Relaxed structures: Fm-3m Ir2P(110) on Fm-3m Fe3Si(110)

1 cell of Ir2P(110) on 1 of Fe3Si(110), with [1-10] along [1-10]; the film is strained by +1.4% and +1.4% in the plane and −1.3% along its normal. The learned potential PET-MAD placed the film on the substrate, for up to three pairs of terminations. DFT then relaxed up to 6 Å on each side of the interface, with the rest of the substrate held and the rest of the film rigid, and the same atoms of each slab alone.

The interface (18 Fe, 12 Ir, 6 P and 6 Si atoms), relaxed in r2SCAN+rVV10:
42
Lattice="3.9658 0 0 0 5.6085 0 0 0 34.56" pbc="T T F"
Si 1.983 0 6.505
Fe 0 1.402 6.505
Fe 1.983 2.804 6.505
Fe 0 4.206 6.505
Fe 0 0 8.488
Fe 1.983 1.402 8.488
Si 0 2.804 8.488
Fe 1.983 4.206 8.488
Si 1.983 0 10.47
Fe 0 1.402 10.47
Fe 1.983 2.804 10.47
Fe 0 4.206 10.47
Fe 0 0 12.44
Fe 1.983 1.414 12.46
Si 0 2.804 12.466
Fe 1.983 4.194 12.46
Si 1.983 0 14.403
Fe 0 1.409 14.423
Fe 0 4.2 14.423
Fe 1.983 2.804 14.478
Fe 0.001 0 16.256
Si 0.002 2.804 16.416
Fe 1.985 1.405 16.55
Fe 1.985 4.204 16.55
Ir 0.003 1.397 18.414
Ir 0.003 4.211 18.413
P 1.985 0 18.487
Ir 1.985 1.413 20.392
P 0.003 2.804 20.409
Ir 1.985 4.196 20.392
P 1.985 0 22.331
Ir 0.003 1.396 22.335
Ir 0.003 4.213 22.334
Ir 1.985 1.405 24.274
P 0.003 2.805 24.255
Ir 1.985 4.202 24.273
P 1.987 0.002 26.22
Ir 0.003 1.399 26.18
Ir 0.003 4.21 26.177
Ir 1.986 1.389 28.069
P 0.005 2.808 28.085
Ir 1.986 4.22 28.066

The strained slab of Fm-3m Ir2P(110) alone (12 Ir and 6 P atoms), relaxed in r2SCAN+rVV10:
18
Lattice="3.9658 0 0 0 5.6085 0 0 0 23.04" pbc="T T F"
P 1.988 0 6.704
Ir 0.004 1.401 6.757
Ir 0.005 4.208 6.757
Ir 1.987 1.402 8.631
P 0.004 2.804 8.623
Ir 1.988 4.206 8.63
Ir 0.004 1.4 10.55
Ir 0.004 4.208 10.549
P 1.987 0 10.553
Ir 1.987 1.404 12.485
P 0.005 2.804 12.467
Ir 1.987 4.201 12.485
P 1.989 0.001 14.432
Ir 0.005 1.398 14.392
Ir 0.005 4.209 14.389
Ir 1.988 1.389 16.28
P 0.007 2.807 16.297
Ir 1.988 4.219 16.278
